Relaxed structures from a DFT study of one Zn atom on free-standing monolayer GaS with one S vacancy in the upper face

They can include metastable forms and reference structures, such as a clean host or a free molecule. Learned potentials proposed many of the starting structures, and made any amorphous part.

A slab (Ga32S31Zn), relaxed in r2SCAN+rVV10:
64
Lattice="14.3082 0 0 -7.1541 12.3913 0 0 0 19" pbc="T T F"
Zn -5.197 11.257 5.618
S 14.274 0.021 8.59
S 3.554 0.017 8.768
S 7.123 0.023 8.802
S 10.696 0.015 8.766
S 1.756 3.123 8.763
S 5.337 3.118 8.79
S 8.91 3.118 8.791
S 12.49 3.123 8.766
S -0.032 6.222 8.765
S 3.549 6.213 8.801
S 7.124 6.212 8.79
S 10.696 6.213 8.802
S -1.814 9.309 8.762
S 1.751 9.31 8.765
S 5.328 9.311 8.763
S 8.918 9.307 8.768
Ga 1.706 1.024 9.768
Ga 12.536 1.024 9.773
Ga -0.031 4.16 9.839
Ga -3.598 10.339 9.838
Ga 3.537 10.34 9.839
Ga 7.122 10.404 9.768
Ga 5.326 1.054 9.865
Ga 8.923 1.052 9.861
Ga 3.541 4.139 9.859
Ga 7.123 4.15 9.869
Ga 10.705 4.139 9.861
Ga -1.813 7.252 9.852
Ga 1.75 7.251 9.852
Ga 5.341 7.258 9.859
Ga 8.905 7.253 9.865
Ga -0.032 10.337 9.852
Ga 1.528 0.919 12.226
Ga 12.714 0.922 12.229
Ga 7.123 10.609 12.226
Ga 5.293 1.054 12.301
Ga 8.954 1.052 12.298
Ga -0.031 4.142 12.274
Ga 3.525 4.111 12.297
Ga 7.122 4.15 12.31
Ga 10.721 4.112 12.298
Ga -1.815 7.251 12.293
Ga 1.753 7.25 12.292
Ga 5.357 7.285 12.297
Ga 8.889 7.282 12.301
Ga -3.613 10.348 12.274
Ga -0.032 10.34 12.293
Ga 3.552 10.349 12.274
S 3.431 0.027 13.312
S 10.815 0.026 13.315
S 1.706 3.013 13.313
S 12.54 3.014 13.315
S 3.548 6.213 13.347
S 5.399 9.409 13.312
S 8.847 9.409 13.312
S 7.124 0.021 13.35
S 5.324 3.113 13.382
S 8.921 3.112 13.38
S -0.031 6.203 13.366
S 7.121 6.226 13.382
S 10.699 6.213 13.35
S -1.83 9.319 13.368
S 1.768 9.319 13.366

A slab (Ga32S31Zn), relaxed in r2SCAN+rVV10:
64
Lattice="14.3082 0 0 -7.1541 12.3913 0 0 0 19" pbc="T T F"
Zn 5.186 11.257 5.617
S 0.004 0.004 8.591
S 7.155 0.006 8.803
S 10.724 -0.001 8.769
S -1.786 3.106 8.764
S 1.788 3.105 8.768
S 5.368 3.101 8.792
S 8.941 3.1 8.791
S 0.001 6.204 8.766
S 3.582 6.195 8.803
S 7.154 6.195 8.791
S 10.729 6.196 8.802
S -5.359 9.294 8.764
S -1.782 9.292 8.766
S 1.784 9.292 8.764
S 5.36 9.29 8.769
S -3.572 12.389 8.768
Ga 1.742 1.007 9.775
Ga 12.572 1.006 9.769
Ga 0.001 4.142 9.84
Ga -3.568 10.323 9.84
Ga 3.568 10.322 9.839
Ga 7.156 10.386 9.769
Ga 5.355 1.035 9.862
Ga 8.952 1.037 9.865
Ga 3.573 4.122 9.862
Ga 7.155 4.133 9.87
Ga 10.737 4.121 9.86
Ga -1.781 7.234 9.853
Ga 1.783 7.235 9.854
Ga 5.373 7.236 9.866
Ga 8.937 7.24 9.86
Ga 0.002 10.32 9.854
Ga 1.563 0.903 12.231
Ga 12.749 0.903 12.227
Ga 7.155 10.592 12.227
Ga 5.323 1.035 12.3
Ga 8.985 1.036 12.302
Ga 0.001 4.125 12.276
Ga 3.557 4.095 12.3
Ga 7.155 4.133 12.311
Ga 10.753 4.094 12.298
Ga -1.783 7.233 12.293
Ga 1.785 7.233 12.294
Ga 5.389 7.265 12.302
Ga 8.921 7.267 12.298
Ga -3.583 10.331 12.276
Ga 0.001 10.322 12.294
Ga 3.583 10.331 12.275
S 3.463 0.009 13.316
S 10.847 0.01 13.313
S 1.738 2.997 13.316
S 12.571 2.995 13.314
S -3.579 6.196 13.348
S 5.431 9.392 13.312
S 8.879 9.391 13.314
S 7.154 0.004 13.351
S 5.357 3.094 13.381
S 8.954 3.096 13.383
S 0.001 6.185 13.368
S 3.579 6.196 13.351
S 7.157 6.208 13.383
S -1.798 9.301 13.368
S 1.8 9.301 13.369

A slab (Ga32S31Zn), relaxed in r2SCAN+rVV10:
64
Lattice="14.3082 0 0 -7.1541 12.3913 0 0 0 19" pbc="T T F"
S -1.786 3.116 7.168
S 1.783 3.116 7.168
S 5.359 3.095 7.194
S 8.946 3.095 7.194
S -3.576 6.198 7.182
S -0.002 6.192 7.215
S 3.573 6.198 7.182
S 7.152 6.201 7.194
S -5.35 9.288 7.168
S -1.793 9.296 7.215
S 1.79 9.296 7.215
S 5.346 9.288 7.168
S -3.565 12.379 7.168
S -0.002 12.388 7.182
S 3.562 12.379 7.168
S 14.306 0 7.366
Ga 5.365 1.024 8.259
Ga 8.94 1.024 8.259
Ga 1.861 1.076 8.284
Ga 12.444 1.076 8.284
Ga -0.002 4.118 8.276
Ga 3.568 4.136 8.259
Ga 7.152 4.131 8.257
Ga 10.737 4.136 8.259
Ga -1.796 7.225 8.274
Ga 1.793 7.225 8.274
Ga 5.356 7.232 8.259
Ga 8.949 7.232 8.259
Ga 7.152 10.241 8.284
Ga -3.59 10.333 8.276
Ga -0.002 10.333 8.274
Ga 3.586 10.333 8.276
Ga 5.389 1.028 10.7
Ga 8.916 1.028 10.7
Ga 1.985 1.147 10.715
Ga 12.32 1.147 10.715
Ga -0.002 4.115 10.724
Ga 7.152 4.131 10.692
Ga 3.583 4.155 10.7
Ga 10.721 4.155 10.7
Ga -1.796 7.225 10.71
Ga 1.792 7.225 10.71
Ga 5.347 7.209 10.7
Ga 8.958 7.209 10.7
Ga 7.152 10.098 10.715
Ga -3.592 10.334 10.724
Ga -0.002 10.333 10.71
Ga 3.589 10.334 10.724
Zn 14.306 0.001 11.368
S 7.152 -0.001 11.796
S 5.367 3.1 11.763
S 8.937 3.1 11.763
S -1.825 3.163 11.832
S 1.821 3.163 11.832
S -3.578 6.197 11.796
S -0.002 6.196 11.774
S 3.574 6.197 11.796
S 7.152 6.192 11.763
S -5.328 9.231 11.832
S 5.325 9.231 11.832
S -1.79 9.294 11.774
S 1.787 9.294 11.774
S -3.505 12.389 11.832
S 3.502 12.389 11.832

A slab (Ga32S31Zn), relaxed in r2SCAN+rVV10:
64
Lattice="14.3082 0 0 -7.1541 12.3913 0 0 0 19" pbc="T T F"
S -1.763 3.196 7.111
S 5.3 9.212 7.063
S -5.27 9.268 7.111
S 3.473 12.377 7.063
S 7.123 0.014 7.222
S 8.965 3.116 7.244
S -3.531 6.224 7.189
S 3.572 6.164 7.222
S 7.18 6.208 7.244
S 1.799 9.301 7.248
S 1.782 3.118 7.31
S 5.362 3.097 7.268
S 0.023 6.205 7.274
S -1.771 9.311 7.274
S -3.564 12.379 7.31
S 6.976 12.291 7.891
Zn 1.799 1.04 8.249
Ga 3.627 10.357 8.23
Ga 5.366 1.033 8.342
Ga 8.923 1.019 8.271
Ga 12.147 1.237 8.279
Ga -0.004 4.127 8.338
Ga 3.577 4.133 8.341
Ga 7.168 4.14 8.304
Ga 10.776 4.18 8.273
Ga -1.766 7.243 8.321
Ga 1.819 7.234 8.314
Ga 5.343 7.22 8.271
Ga 9.006 7.245 8.274
Ga 7.143 9.904 8.279
Ga -3.584 10.327 8.337
Ga 0.019 10.352 8.314
Ga 0.055 0.034 10.296
Ga 9.003 1.04 10.716
Ga 12.376 1.312 10.696
Ga 7.195 4.156 10.732
Ga 10.78 4.199 10.723
Ga 9.025 7.239 10.724
Ga 1.851 7.264 10.745
Ga 5.401 7.279 10.717
Ga 7.322 10.065 10.696
Ga 0.061 10.365 10.745
Ga 3.695 10.396 10.691
Ga 5.463 1.064 10.784
Ga 2.115 1.222 10.823
Ga 0.02 4.154 10.791
Ga 3.652 4.202 10.784
Ga -1.747 7.253 10.76
Ga -3.548 10.334 10.79
S 7.231 0.025 11.847
S 10.786 0.042 11.825
S 8.996 3.122 11.768
S -3.528 6.226 11.842
S 0.061 6.244 11.826
S 7.2 6.232 11.768
S 3.636 6.251 11.847
S -1.718 9.324 11.826
S 5.429 9.322 11.825
S 1.889 9.353 11.764
S 3.688 0.01 11.936
S 5.425 3.134 11.851
S -1.794 3.232 11.922
S 1.852 3.19 11.937
S -5.254 9.225 11.922

A slab (Ga32S31Zn), relaxed in r2SCAN+rVV10:
64
Lattice="14.3082 0 0 -7.1541 12.3913 0 0 0 19" pbc="T T F"
Zn -5.212 11.268 5.62
S -0.002 0.001 8.585
S 7.156 0.003 8.802
S -1.785 3.102 8.762
S 1.789 3.102 8.759
S 5.37 3.096 8.79
S 8.943 3.097 8.791
S 0.002 6.201 8.763
S 3.583 6.192 8.8
S 7.157 6.192 8.789
S 10.729 6.192 8.8
S -5.358 9.286 8.763
S -1.781 9.289 8.76
S 1.785 9.289 8.763
S 5.361 9.291 8.758
S -3.567 12.387 8.765
S 3.575 12.386 8.763
Ga 1.738 1.002 9.765
Ga 12.57 1.003 9.771
Ga 0.002 4.138 9.835
Ga 1.784 7.231 9.85
Ga -3.566 10.319 9.833
Ga 3.571 10.32 9.836
Ga 7.155 10.384 9.764
Ga 5.358 1.033 9.864
Ga 8.958 1.031 9.86
Ga 3.573 4.117 9.857
Ga 7.156 4.129 9.868
Ga 10.74 4.119 9.859
Ga -1.78 7.231 9.85
Ga 5.375 7.238 9.857
Ga 8.938 7.234 9.863
Ga 0.001 10.316 9.85
Ga 1.563 0.9 12.221
Ga 12.749 0.9 12.225
Ga 7.156 10.589 12.22
Ga 5.326 1.033 12.3
Ga 8.989 1.032 12.297
Ga 0.002 4.121 12.271
Ga 3.558 4.09 12.295
Ga 7.156 4.129 12.309
Ga 10.755 4.091 12.296
Ga -1.782 7.23 12.29
Ga 1.786 7.229 12.289
Ga 5.391 7.265 12.295
Ga 8.922 7.263 12.299
Ga -3.581 10.328 12.27
Ga 0.002 10.319 12.29
Ga 3.586 10.328 12.271
S 3.463 0.006 13.31
S 7.157 0 13.349
S 10.85 0.006 13.313
S 1.739 2.991 13.311
S 12.574 2.992 13.312
S -3.576 6.193 13.348
S 3.582 6.193 13.344
S 5.434 9.39 13.309
S 8.88 9.39 13.308
S 5.357 3.092 13.38
S 8.955 3.091 13.379
S 0.002 6.182 13.363
S 7.155 6.206 13.38
S -1.797 9.298 13.365
S 1.802 9.298 13.363

A slab (Ga32S31Zn), relaxed in r2SCAN+rVV10:
64
Lattice="14.3082 0 0 -7.1541 12.3913 0 0 0 19" pbc="T T F"
Zn -0.002 2.295 5.615
S 7.153 12.385 8.594
S 7.153 0.001 8.804
S -1.792 3.103 8.772
S 1.789 3.104 8.771
S 5.366 3.097 8.793
S 8.939 3.097 8.793
S -0.001 6.199 8.765
S 3.579 6.191 8.805
S 7.153 6.191 8.794
S 10.726 6.191 8.805
S -5.362 9.289 8.77
S -1.784 9.287 8.768
S 1.781 9.287 8.768
S 5.359 9.289 8.77
S -3.574 12.384 8.766
S 3.571 12.384 8.766
Ga 1.738 1 9.771
Ga 12.568 1 9.772
Ga -0.001 4.14 9.842
Ga -3.57 10.318 9.842
Ga 3.567 10.318 9.842
Ga 7.153 10.379 9.778
Ga 5.352 1.031 9.862
Ga 8.953 1.031 9.862
Ga 3.574 4.119 9.867
Ga 7.153 4.128 9.871
Ga 10.732 4.119 9.868
Ga -1.783 7.229 9.856
Ga 1.78 7.229 9.856
Ga 5.371 7.235 9.864
Ga 8.935 7.235 9.864
Ga -0.001 10.315 9.855
Ga 1.559 0.898 12.229
Ga 12.747 0.897 12.229
Ga 7.152 10.584 12.234
Ga 5.321 1.031 12.299
Ga 8.985 1.031 12.299
Ga -0.002 4.122 12.277
Ga 3.557 4.091 12.304
Ga 7.153 4.127 12.313
Ga 10.749 4.091 12.304
Ga -1.785 7.228 12.296
Ga 1.782 7.228 12.296
Ga 5.386 7.262 12.301
Ga 8.919 7.262 12.301
Ga -3.585 10.327 12.278
Ga -0.001 10.318 12.295
Ga 3.582 10.327 12.278
S 3.461 0.005 13.316
S 7.153 0 13.35
S 10.845 0.005 13.316
S 1.736 2.992 13.315
S 12.569 2.991 13.315
S 5.427 9.386 13.318
S 8.878 9.386 13.318
S 5.356 3.089 13.385
S 8.95 3.089 13.385
S -0.001 6.181 13.371
S 3.578 6.193 13.353
S 7.153 6.204 13.383
S 10.728 6.193 13.353
S -1.8 9.297 13.37
S 1.797 9.297 13.37

A slab (Ga32S31Zn), relaxed in r2SCAN+rVV10:
64
Lattice="14.3082 0 0 -7.1541 12.3913 0 0 0 19" pbc="T T F"
S -5.312 9.219 7.037
S -3.486 12.38 7.037
S 1.757 3.202 7.088
S 5.26 9.267 7.087
S 7.198 0.016 7.208
S 5.346 3.116 7.214
S 10.738 6.148 7.209
S -0.036 6.193 7.248
S 3.53 6.222 7.154
S 7.128 6.203 7.215
S -1.801 9.3 7.218
S 1.772 9.324 7.248
S 10.767 0.017 7.323
S 8.951 3.092 7.266
S 12.522 3.057 7.323
S -7.028 12.318 7.776
Ga 5.379 1.022 8.246
Ga 2.136 1.235 8.246
Ga 3.535 4.18 8.247
Ga 5.301 7.239 8.247
Ga 8.958 7.221 8.246
Ga 7.151 9.923 8.247
Ga -3.63 10.355 8.201
Ga 0.014 4.13 8.342
Ga 7.137 4.139 8.288
Ga -1.822 7.237 8.297
Ga 1.764 7.241 8.286
Ga -0.025 10.35 8.297
Ga 3.584 10.312 8.341
Ga 8.933 1.039 8.362
Ga 10.721 4.134 8.363
Ga 12.494 1.047 8.451
Ga 14.19 0.07 10.299
Ga 5.293 1.041 10.692
Ga 1.9 1.314 10.656
Ga 7.124 4.148 10.716
Ga 3.528 4.198 10.696
Ga 5.282 7.236 10.696
Ga -1.858 7.271 10.728
Ga 1.74 7.255 10.723
Ga 8.898 7.286 10.692
Ga 6.964 10.091 10.658
Ga -3.707 10.4 10.659
Ga -0.072 10.364 10.728
Ga 8.871 1.033 10.809
Ga -0.043 4.157 10.794
Ga 10.695 4.19 10.809
Ga 3.531 10.348 10.794
Zn 12.114 1.266 10.923
S 5.311 3.121 11.741
S 7.105 6.23 11.742
S -1.906 9.36 11.742
S 3.493 0.05 11.782
S 7.053 0.024 11.824
S 8.89 3.127 11.838
S 3.522 6.227 11.806
S -0.058 6.261 11.799
S 10.659 6.27 11.823
S 1.702 9.31 11.798
S 8.857 9.34 11.782
S 1.795 3.231 11.888
S 5.252 9.221 11.888
S -1.828 3.241 11.963
S 3.432 12.353 11.962

A slab (Ga32S31Zn), relaxed in r2SCAN+rVV10:
64
Lattice="14.3082 0 0 -7.1541 12.3913 0 0 0 19" pbc="T T F"
S -3.423 12.346 7.032
S 1.834 3.217 7.117
S -6.962 12.383 7.084
S -1.734 3.124 7.233
S -0.008 6.232 7.237
S 5.409 3.115 7.263
S 8.959 3.062 7.326
S 10.721 6.131 7.344
S 7.153 6.213 7.283
S 3.59 6.278 7.259
S -1.8 9.269 7.284
S 1.756 9.316 7.307
S 5.319 9.347 7.292
S 8.927 9.266 7.251
S 0.027 12.37 7.267
S 10.789 0.043 7.802
Ga 2.034 1.1 8.094
Ga 5.363 1.015 8.291
Ga 0.063 4.18 8.316
Ga 3.604 4.187 8.275
Ga 1.762 7.232 8.35
Ga -3.598 10.362 8.272
Ga 7.167 10.368 8.331
Ga 13.109 1.227 8.385
Ga 10.769 4.053 8.409
Ga 7.176 4.154 8.365
Ga -1.796 7.21 8.363
Ga 8.939 7.23 8.374
Ga 5.38 7.275 8.357
Ga -0.042 10.327 8.386
Ga 8.794 1.069 8.496
Ga 3.528 10.181 8.497
Zn 11.591 0.179 10.039
Ga 1.815 1.249 10.497
Ga 5.216 1.027 10.741
Ga 3.616 4.216 10.709
Ga -3.727 10.393 10.714
Ga 13.767 0.791 10.845
Ga -0.004 4.097 10.769
Ga 7.179 4.149 10.805
Ga -1.854 7.193 10.793
Ga 1.692 7.173 10.795
Ga 5.357 7.279 10.801
Ga 8.885 7.27 10.811
Ga -0.149 10.307 10.833
Ga 6.887 10.581 10.783
Ga 8.668 1.004 10.928
Ga 10.805 3.944 10.854
Ga 3.37 10.131 10.964
S 3.374 0.064 11.774
S -1.633 2.834 11.821
S 5.351 3.111 11.792
S 1.875 3.182 11.775
S 10.692 6.114 11.83
S 3.556 6.244 11.839
S -1.975 9.285 11.821
S 8.763 9.431 11.774
S 8.922 3.08 11.941
S -0.078 6.144 11.872
S 7.122 6.214 11.885
S 5.299 9.306 11.944
S 3.261 12.262 11.916
S -0.264 12.353 11.949
S 1.564 9.175 11.968

A slab (Ga32S31Zn), relaxed in r2SCAN+rVV10:
64
Lattice="14.3082 0 0 -7.1541 12.3913 0 0 0 19" pbc="T T F"
S -5.248 9.151 7.033
S 5.27 9.173 7.097
S -6.984 12.182 7.078
S -3.553 6.168 7.242
S 1.745 9.249 7.247
S 3.495 12.282 7.169
S 3.595 0.006 7.273
S 1.718 3.069 7.294
S 5.341 3.062 7.284
S 8.964 3.072 7.308
S 3.504 6.116 7.26
S 7.154 6.129 7.264
S -0.036 6.196 7.288
S -1.78 9.288 7.286
S 7.182 0.017 7.352
S 12.502 3.049 7.856
Zn 12.609 0.414 8.139
Ga 7.205 10.064 8.055
Ga 5.32 7.164 8.266
Ga 8.951 7.217 8.287
Ga -3.623 10.302 8.275
Ga 3.558 10.255 8.296
Ga 1.749 0.959 8.358
Ga 5.358 1.01 8.388
Ga 9.03 0.997 8.392
Ga 3.54 4.067 8.358
Ga 7.133 4.073 8.358
Ga -1.816 7.234 8.375
Ga 1.767 7.225 8.352
Ga 0.006 10.316 8.363
Ga 0.127 4.242 8.477
Ga 10.576 4.244 8.467
Ga 12.712 2.03 9.992
Ga 6.976 10.103 10.455
Ga 5.302 7.132 10.701
Ga 8.873 7.328 10.739
Ga -3.705 10.39 10.717
Ga 5.317 1.037 10.82
Ga 9.146 1.024 10.846
Ga 1.503 1.117 10.834
Ga 3.537 4.095 10.804
Ga 7.14 4.073 10.799
Ga -1.847 7.326 10.825
Ga 1.783 7.308 10.798
Ga 3.608 10.343 10.755
Ga -0.003 10.37 10.791
Ga 0.103 4.375 10.921
Ga 10.552 4.378 10.886
Ga 6.342 12.378 10.899
S 3.409 0.048 11.805
S 7.211 0.045 11.832
S -1.858 3.363 11.771
S 3.526 6.17 11.841
S 7.13 6.177 11.783
S 5.327 9.151 11.771
S -1.872 9.414 11.819
S 8.784 9.403 11.767
S 3.871 12.369 11.848
S 5.335 3.095 11.894
S 8.939 3.097 11.936
S 1.798 9.359 11.862
S 1.758 3.146 11.966
S -3.673 6.402 11.954
S -0.023 6.394 11.967

A slab (Ga32S31Zn), relaxed in r2SCAN+rVV10:
64
Lattice="14.3082 0 0 -7.1541 12.3913 0 0 0 19" pbc="T T F"
S 1.759 3.195 7.111
S -5.305 9.212 7.062
S 5.266 9.268 7.11
S -3.477 12.378 7.063
S 7.181 0.015 7.222
S 5.339 3.115 7.245
S 3.527 6.223 7.19
S 7.125 6.208 7.245
S 10.732 6.164 7.221
S -1.803 9.301 7.248
S -1.786 3.116 7.313
S 8.942 3.097 7.269
S -0.026 6.205 7.274
S 1.767 9.311 7.275
S 3.563 12.378 7.312
S -6.98 12.29 7.894
Ga -3.632 10.356 8.229
Ga 5.381 1.019 8.272
Ga 8.939 1.032 8.342
Zn 12.507 1.039 8.256
Ga 2.157 1.237 8.279
Ga 0.001 4.129 8.338
Ga 7.136 4.139 8.305
Ga 10.728 4.135 8.341
Ga 3.528 4.179 8.275
Ga -1.823 7.234 8.314
Ga 1.761 7.243 8.322
Ga 5.298 7.245 8.275
Ga 8.961 7.22 8.271
Ga 7.161 9.902 8.279
Ga 3.58 10.326 8.338
Ga -0.022 10.352 8.313
Ga 14.25 0.03 10.3
Ga 5.3 1.041 10.718
Ga 1.927 1.312 10.696
Ga 3.524 4.198 10.725
Ga 7.109 4.155 10.733
Ga 5.279 7.239 10.725
Ga -1.855 7.264 10.745
Ga 8.903 7.279 10.717
Ga 6.981 10.063 10.696
Ga -3.7 10.395 10.69
Ga -0.065 10.365 10.744
Ga 8.843 1.063 10.785
Ga 12.195 1.223 10.832
Ga -0.023 4.155 10.79
Ga 10.652 4.202 10.784
Ga 1.743 7.254 10.76
Ga 3.546 10.333 10.791
S 3.517 0.042 11.824
S 7.074 0.026 11.847
S 5.307 3.122 11.77
S -0.064 6.245 11.826
S 3.523 6.225 11.843
S 7.104 6.231 11.769
S 10.668 6.251 11.847
S 1.714 9.325 11.826
S 8.876 9.321 11.825
S -1.893 9.353 11.764
S 10.618 0.01 11.938
S 8.88 3.133 11.852
S 1.789 3.231 11.924
S 12.453 3.193 11.938
S 5.249 9.224 11.925

A slab (Ga32S31Zn), relaxed in r2SCAN+rVV10:
64
Lattice="14.3082 0 0 -7.1541 12.3913 0 0 0 19" pbc="T T F"
S 7.115 12.143 6.769
S 5.17 9.139 6.927
S -5.268 9.177 7.02
S 8.923 3.098 7.246
S 10.741 6.131 7.222
S 7.124 6.163 7.2
S 1.695 9.254 7.197
S 3.529 0.009 7.26
S 7.079 0.011 7.256
S 1.715 3.012 7.347
S 5.305 3.09 7.306
S -0.031 6.14 7.32
S 3.479 6.088 7.277
S -1.815 9.279 7.25
S 3.5 12.367 7.259
S -1.77 3.104 7.386
Ga 7.071 10.08 7.888
Zn 12.645 0.884 7.962
Ga 1.533 0.814 8.131
Ga 5.297 7.208 8.207
Ga 8.946 7.204 8.227
Ga 3.54 10.263 8.174
Ga 8.895 1.031 8.301
Ga 7.131 4.128 8.314
Ga -1.828 7.21 8.322
Ga 1.74 7.223 8.328
Ga -3.64 10.311 8.255
Ga -0.038 10.327 8.308
Ga 5.305 1.028 8.365
Ga 3.501 4.058 8.407
Ga 10.711 4.106 8.351
Ga -0.003 4.098 8.454
Ga 0.288 0.178 10.157
Ga 7.126 10.199 10.315
Ga 5.359 7.32 10.645
Ga 3.585 10.336 10.611
Ga 8.885 1.102 10.728
Ga 12.477 1.198 10.7
Ga 7.144 4.183 10.75
Ga 8.934 7.271 10.668
Ga -3.663 10.404 10.703
Ga -0.026 10.375 10.742
Ga 5.358 1.097 10.803
Ga 3.586 4.218 10.849
Ga 10.68 4.201 10.785
Ga -1.837 7.293 10.755
Ga 1.767 7.305 10.761
Ga 0.014 4.221 10.905
Ga 1.712 1.307 11.61
S 10.764 0.049 11.674
S 7.131 6.274 11.749
S 5.412 9.4 11.669
S 8.835 9.358 11.675
S 7.152 0.039 11.847
S 3.607 6.327 11.807
S 10.687 6.264 11.839
S -1.856 9.377 11.79
S 1.802 9.385 11.795
S 3.613 0.042 11.941
S 8.912 3.139 11.857
S 5.379 3.159 11.879
S 12.483 3.158 11.902
S -0.04 6.327 11.878
S 1.836 3.469 12.231

A slab (Ga32S31Zn), relaxed in r2SCAN+rVV10:
64
Lattice="14.3082 0 0 -7.1541 12.3913 0 0 0 19" pbc="T T F"
S -7.141 12.383 6.036
S -1.774 3.1 6.208
S 1.8 3.099 6.209
S 5.38 3.091 6.238
S 8.954 3.091 6.239
S -3.567 6.186 6.249
S 0.013 6.195 6.216
S 3.592 6.186 6.25
S 7.167 6.186 6.239
S -5.344 9.283 6.208
S -1.769 9.282 6.215
S 1.795 9.282 6.216
S 5.37 9.283 6.208
S -3.558 12.377 6.208
S 0.013 12.386 6.249
S 3.582 12.377 6.208
Ga 1.755 0.997 7.212
Ga 12.579 0.998 7.207
Ga 7.167 10.371 7.212
Ga 5.366 1.024 7.307
Ga 8.967 1.024 7.307
Ga 0.013 4.132 7.287
Ga 3.583 4.112 7.307
Ga 7.167 4.122 7.316
Ga 10.75 4.112 7.307
Ga -1.769 7.224 7.303
Ga 1.794 7.224 7.303
Ga 5.384 7.231 7.307
Ga 8.95 7.232 7.307
Ga -3.556 10.313 7.287
Ga 0.013 10.31 7.303
Ga 3.582 10.313 7.287
Ga 1.566 0.887 9.667
Ga 12.76 0.894 9.663
Ga 5.332 1.025 9.745
Ga 9 1.025 9.745
Ga 0.013 4.113 9.724
Ga 3.567 4.082 9.745
Ga 10.766 4.084 9.745
Ga -1.771 7.223 9.742
Ga 1.797 7.223 9.743
Ga 5.402 7.261 9.745
Ga 8.932 7.261 9.745
Ga -3.572 10.322 9.724
Ga 0.013 10.313 9.742
Ga 3.599 10.323 9.724
Ga 7.169 10.592 9.667
Ga 7.166 4.123 9.757
S 3.469 0 10.763
S 10.865 0.001 10.763
S 1.748 2.979 10.762
S 12.585 2.981 10.763
S 5.368 3.084 10.827
S 8.965 3.084 10.826
S -3.568 6.186 10.796
S 0.013 6.174 10.816
S 3.593 6.186 10.797
S 7.167 6.2 10.826
S -1.787 9.292 10.816
S 1.813 9.292 10.816
S -5.421 9.386 10.763
S 5.448 9.388 10.762
S 0.012 12.387 10.796
Zn -7.12 12.37 12.964

A slab (Ga32S31Zn), relaxed in r2SCAN+rVV10:
64
Lattice="14.3082 0 0 -7.1541 12.3913 0 0 0 19" pbc="T T F"
S 0.186 0.144 6.769
S 1.815 3.334 6.926
S -3.436 12.354 7.018
S 7.205 0.012 7.222
S 5.369 3.128 7.199
S 8.923 3.103 7.246
S -0.022 6.286 7.197
S -1.799 9.312 7.249
S -1.815 3.168 7.254
S 7.121 6.241 7.306
S 10.675 6.244 7.256
S 3.612 6.322 7.277
S 1.812 9.337 7.321
S 8.901 9.319 7.258
S 5.394 9.389 7.348
S 3.57 12.36 7.385
Ga 1.951 1.216 7.885
Zn 12.7 0.989 7.952
Ga 7.207 10.643 8.136
Ga 5.378 1.03 8.228
Ga 0.028 4.183 8.173
Ga 3.551 4.188 8.207
Ga 7.134 4.141 8.314
Ga 10.7 4.161 8.3
Ga -1.818 7.25 8.308
Ga 1.76 7.262 8.329
Ga -3.606 10.377 8.254
Ga -0.014 10.358 8.322
Ga 8.944 1.052 8.351
Ga 5.381 7.319 8.407
Ga 8.907 7.272 8.364
Ga 3.595 10.334 8.457
Ga 7.134 12.042 10.159
Ga 1.875 1.11 10.313
Ga -0.016 4.106 10.61
Ga 3.485 4.079 10.645
Ga 5.314 1.007 10.668
Ga 12.342 0.974 10.699
Ga 7.093 4.102 10.75
Ga 10.634 4.133 10.727
Ga -1.853 7.214 10.742
Ga -3.698 10.35 10.702
Ga 8.846 1.03 10.786
Ga 1.702 7.196 10.762
Ga 5.284 7.165 10.85
Ga 8.874 7.191 10.802
Ga -0.09 10.323 10.755
Ga 3.496 10.259 10.907
Ga 6.87 10.243 11.612
S 3.457 0.05 11.674
S 1.709 2.993 11.669
S 12.483 3.033 11.674
S 5.275 3.067 11.75
S -0.082 6.126 11.795
S 3.469 6.091 11.808
S 10.687 6.166 11.845
S -1.904 9.299 11.789
S -0.092 12.384 11.839
S 8.881 3.092 11.856
S 7.098 6.143 11.878
S 8.916 9.229 11.94
S 1.644 9.25 11.878
S 3.494 12.382 11.905
S 5.058 9.055 12.231
